Relaxed structures: Fm-3m BaF2(110) on I41/amd ZrSiO4(100)

3 cells of BaF2(110) on 2 of ZrSiO4(100), with [001] along [001]; the film is strained by +1.2% and −2.7% in the plane and +0.9% along its normal. The learned potential PET-MAD placed the film on the substrate, for up to three pairs of terminations. DFT then relaxed up to 6 Å on each side of the interface, with the rest of the substrate held and the rest of the film rigid, and the same atoms of each slab alone.

The interface (27 Ba, 54 F, 96 O, 24 Si and 24 Zr atoms), relaxed in r2SCAN+rVV10:
225
Lattice="5.9897 0 0 0 13.211 0 0 0 51.84" pbc="T T F"
O 4.749 3.301 6.765
O 5.731 6.604 6.764
O 4.749 9.906 6.765
O 5.731 13.209 6.764
O 3.387 1.187 7.809
O 1.107 2.111 7.808
Si 5.958 3.301 7.823
O 1.106 4.492 7.807
O 3.385 5.413 7.807
Si 4.524 6.603 7.823
O 3.387 7.793 7.809
O 1.107 8.716 7.808
Si 5.958 9.906 7.823
O 1.106 11.097 7.807
O 3.385 12.019 7.807
Si 4.524 13.208 7.823
Zr 3.065 3.301 7.985
Zr 1.425 6.603 7.984
Zr 3.065 9.906 7.985
Zr 1.425 13.209 7.984
O 4.981 3.302 9.171
O 5.503 6.604 9.171
O 4.981 9.907 9.171
O 5.503 13.209 9.171
O 1.899 -0.001 10.021
O 2.592 3.302 10.021
O 1.899 6.604 10.021
O 2.592 9.908 10.021
Si 2.987 -0.001 11.238
Zr 5.971 0 11.235
O 4.055 1.22 11.242
O 0.436 2.082 11.242
Si 1.505 3.302 11.238
Zr 4.512 3.303 11.234
O 0.436 4.522 11.243
O 4.056 5.385 11.243
Si 2.987 6.604 11.238
Zr 5.971 6.605 11.235
O 4.055 7.825 11.242
O 0.436 8.687 11.242
Si 1.505 9.907 11.238
Zr 4.512 9.908 11.234
O 0.436 11.127 11.243
O 4.056 11.99 11.243
O 1.922 0 12.456
O 2.571 3.303 12.456
O 1.922 6.606 12.456
O 2.571 9.908 12.456
O 5.565 0 13.323
O 4.917 3.303 13.323
O 5.565 6.606 13.323
O 4.917 9.908 13.323
Zr 1.497 0 14.541
Si 4.492 0 14.541
O 3.419 1.218 14.541
O 1.073 2.085 14.541
Si 0 3.303 14.541
Zr 2.995 3.303 14.541
O 1.073 4.521 14.541
O 3.419 5.387 14.541
Zr 1.497 6.606 14.541
Si 4.492 6.606 14.541
O 3.419 7.824 14.541
O 1.073 8.69 14.541
Si 0 9.908 14.541
Zr 2.995 9.908 14.541
O 1.073 11.126 14.541
O 3.419 11.993 14.541
O 5.565 0 15.759
O 4.917 3.303 15.759
O 5.565 6.606 15.759
O 4.917 9.908 15.759
O 1.922 0 16.626
O 2.571 3.303 16.626
O 1.922 6.606 16.626
O 2.571 9.908 16.626
Zr 0 0 17.844
Si 2.995 0 17.844
O 4.068 1.218 17.844
O 0.424 2.085 17.844
Si 1.497 3.303 17.844
Zr 4.492 3.303 17.844
O 0.424 4.521 17.844
O 4.068 5.387 17.844
Zr 0 6.606 17.844
Si 2.995 6.606 17.844
O 4.068 7.824 17.844
O 0.424 8.69 17.844
Si 1.497 9.908 17.844
Zr 4.492 9.908 17.844
O 0.424 11.126 17.844
O 4.068 11.993 17.844
O 1.922 0 19.062
O 2.571 3.303 19.062
O 1.922 6.606 19.062
O 2.571 9.908 19.062
O 5.565 0 19.928
O 4.917 3.303 19.928
O 5.565 6.606 19.928
O 4.917 9.908 19.928
O 3.426 1.208 21.15
O 1.067 2.085 21.131
Si 0.004 3.308 21.141
Zr 3.006 3.288 21.122
O 1.06 4.539 21.127
O 3.421 5.394 21.126
Zr 1.51 6.608 21.114
Si 4.477 6.615 21.117
O 3.416 7.835 21.122
Zr 1.491 0 21.165
O 1.056 8.686 21.164
Zr 2.974 9.922 21.169
Si 5.966 9.904 21.172
O 1.061 11.116 21.173
O 3.422 11.985 21.155
Si 4.504 13.203 21.169
O 5.55 6.639 22.348
O 4.911 3.319 22.35
O 4.888 9.89 22.397
O 5.564 13.189 22.399
O 2.549 3.316 23.134
O 1.971 6.635 23.19
O 1.935 13.193 23.229
O 2.548 9.882 23.284
O 0.409 4.543 24.332
Zr 0.009 6.598 24.322
O 0.413 2.101 24.402
Si 1.486 3.319 24.366
Zr 4.469 3.295 24.429
Si 2.966 0.03 24.479
O 4.076 1.22 24.455
O 4.082 5.423 24.526
Si 2.93 6.582 24.503
O 0.372 8.685 24.477
Si 1.473 9.9 24.523
Zr 4.445 9.92 24.526
O 0.385 11.117 24.523
Zr 0.024 0.021 24.563
O 4.025 11.991 24.591
O 4.049 7.779 24.709
O 2.588 3.353 25.521
O 1.745 6.579 25.618
O 1.899 0.072 25.689
O 2.526 9.877 25.745
F 5.088 3.407 26.419
F 5.412 0.027 26.564
F 4.949 9.826 26.602
Ba 3.032 7.807 27.647
Ba 3.199 11.902 27.615
Ba 2.983 3.049 27.92
F 2.591 5.443 28.539
F 3.333 0.853 28.998
F 2.788 9.826 29.018
F 4.685 7.54 29.586
F 1.444 12.056 29.638
Ba 5.947 0.924 29.766
F 4.659 3.278 29.835
Ba 0.172 5.38 29.823
F 1.478 7.591 29.774
Ba 0.138 9.793 29.776
F 4.685 11.871 29.791
F 1.397 3.1 29.918
Ba 3.042 11.975 31.84
F 1.522 0.939 31.922
F 4.561 0.95 31.948
F 1.601 5.386 31.949
F 4.595 5.404 31.921
Ba 3.097 7.601 31.881
F 1.559 9.778 31.94
F 4.606 9.754 31.907
Ba 3.07 3.14 31.956
Ba 0.074 0.966 34.122
F 1.572 3.168 34.122
F 4.567 3.168 34.122
Ba 0.074 5.37 34.122
F 1.572 7.572 34.122
F 4.567 7.572 34.122
Ba 0.074 9.773 34.122
F 1.572 11.975 34.122
F 4.567 11.975 34.122
F 1.572 0.966 36.317
F 4.567 0.966 36.317
Ba 3.069 3.168 36.317
F 1.572 5.37 36.317
F 4.567 5.37 36.317
Ba 3.069 7.572 36.317
F 1.572 9.773 36.317
F 4.567 9.773 36.317
Ba 3.069 11.975 36.317
Ba 0.074 0.966 38.512
F 1.572 3.168 38.512
F 4.567 3.168 38.512
Ba 0.074 5.37 38.512
F 1.572 7.572 38.512
F 4.567 7.572 38.512
Ba 0.074 9.773 38.512
F 1.572 11.975 38.512
F 4.567 11.975 38.512
F 1.57 0.963 40.726
F 4.572 0.965 40.727
Ba 3.07 3.167 40.697
F 1.57 5.367 40.726
F 4.572 5.368 40.727
Ba 3.07 7.571 40.697
F 1.57 9.771 40.726
F 4.572 9.772 40.727
Ba 3.07 11.974 40.697
F 1.584 3.164 42.914
F 4.557 3.164 42.913
F 1.584 7.568 42.914
F 4.557 7.568 42.913
F 1.584 11.972 42.914
F 4.557 11.971 42.913
Ba 0.075 0.962 42.978
Ba 0.075 5.366 42.978
Ba 0.075 9.769 42.978
Ba 3.07 3.16 44.988
Ba 3.07 7.564 44.988
Ba 3.07 11.968 44.988
F 1.674 0.958 45.06
F 4.468 0.959 45.06
F 1.674 5.361 45.06
F 4.468 5.363 45.06
F 1.674 9.765 45.06
F 4.468 9.767 45.06

The strained slab of Fm-3m BaF2(110) alone (27 Ba and 54 F atoms), relaxed in r2SCAN+rVV10:
81
Lattice="5.9897 0 0 0 13.211 0 0 0 30.72" pbc="T T F"
F 1.657 0.964 6.629
F 4.478 0.964 6.626
F 1.658 5.368 6.628
F 4.478 5.367 6.627
F 1.658 9.771 6.628
F 4.478 9.772 6.627
Ba 3.067 3.166 6.685
Ba 3.068 7.569 6.685
Ba 3.068 11.973 6.685
Ba 0.072 0.965 8.709
Ba 0.072 5.369 8.71
Ba 0.072 9.773 8.71
F 1.581 3.167 8.768
F 4.553 3.167 8.768
F 1.582 7.571 8.768
F 4.553 7.571 8.768
F 1.581 11.974 8.768
F 4.553 11.975 8.768
F 1.567 0.967 10.959
F 4.566 0.967 10.959
Ba 3.067 3.169 10.983
F 1.566 5.371 10.959
F 4.566 5.371 10.958
Ba 3.066 7.572 10.983
F 1.567 9.774 10.959
F 4.567 9.774 10.958
Ba 3.066 11.976 10.983
Ba 0.071 0.969 13.166
F 1.569 3.171 13.166
F 4.563 3.171 13.166
Ba 0.071 5.372 13.166
F 1.569 7.574 13.166
F 4.563 7.574 13.166
Ba 0.071 9.776 13.166
F 1.569 11.978 13.166
F 4.563 11.978 13.166
F 1.569 0.969 15.362
F 4.563 0.969 15.362
Ba 3.066 3.171 15.362
F 1.569 5.372 15.362
F 4.563 5.372 15.362
Ba 3.066 7.574 15.362
F 1.569 9.776 15.362
F 4.563 9.776 15.362
Ba 3.066 11.978 15.362
Ba 0.071 0.969 17.557
F 1.569 3.171 17.557
F 4.563 3.171 17.557
Ba 0.071 5.372 17.557
F 1.569 7.574 17.557
F 4.563 7.574 17.557
Ba 0.071 9.776 17.557
F 1.569 11.978 17.557
F 4.563 11.978 17.557
Ba 3.066 3.17 19.742
Ba 3.066 7.573 19.742
Ba 3.066 11.977 19.742
F 1.567 0.966 19.771
F 4.569 0.967 19.772
F 1.567 5.37 19.771
F 4.569 5.371 19.772
F 1.567 9.773 19.771
F 4.569 9.774 19.772
Ba 0.072 0.965 22.023
F 1.581 3.167 21.959
F 4.553 3.167 21.958
Ba 0.072 5.368 22.023
F 1.581 7.571 21.959
F 4.553 7.57 21.958
Ba 0.072 9.772 22.023
F 1.581 11.974 21.959
F 4.553 11.974 21.958
Ba 3.067 3.163 24.032
Ba 3.067 7.567 24.032
Ba 3.067 11.97 24.032
F 1.67 0.96 24.105
F 4.464 0.962 24.105
F 1.67 5.364 24.105
F 4.464 5.365 24.105
F 1.67 9.768 24.105
F 4.464 9.769 24.105
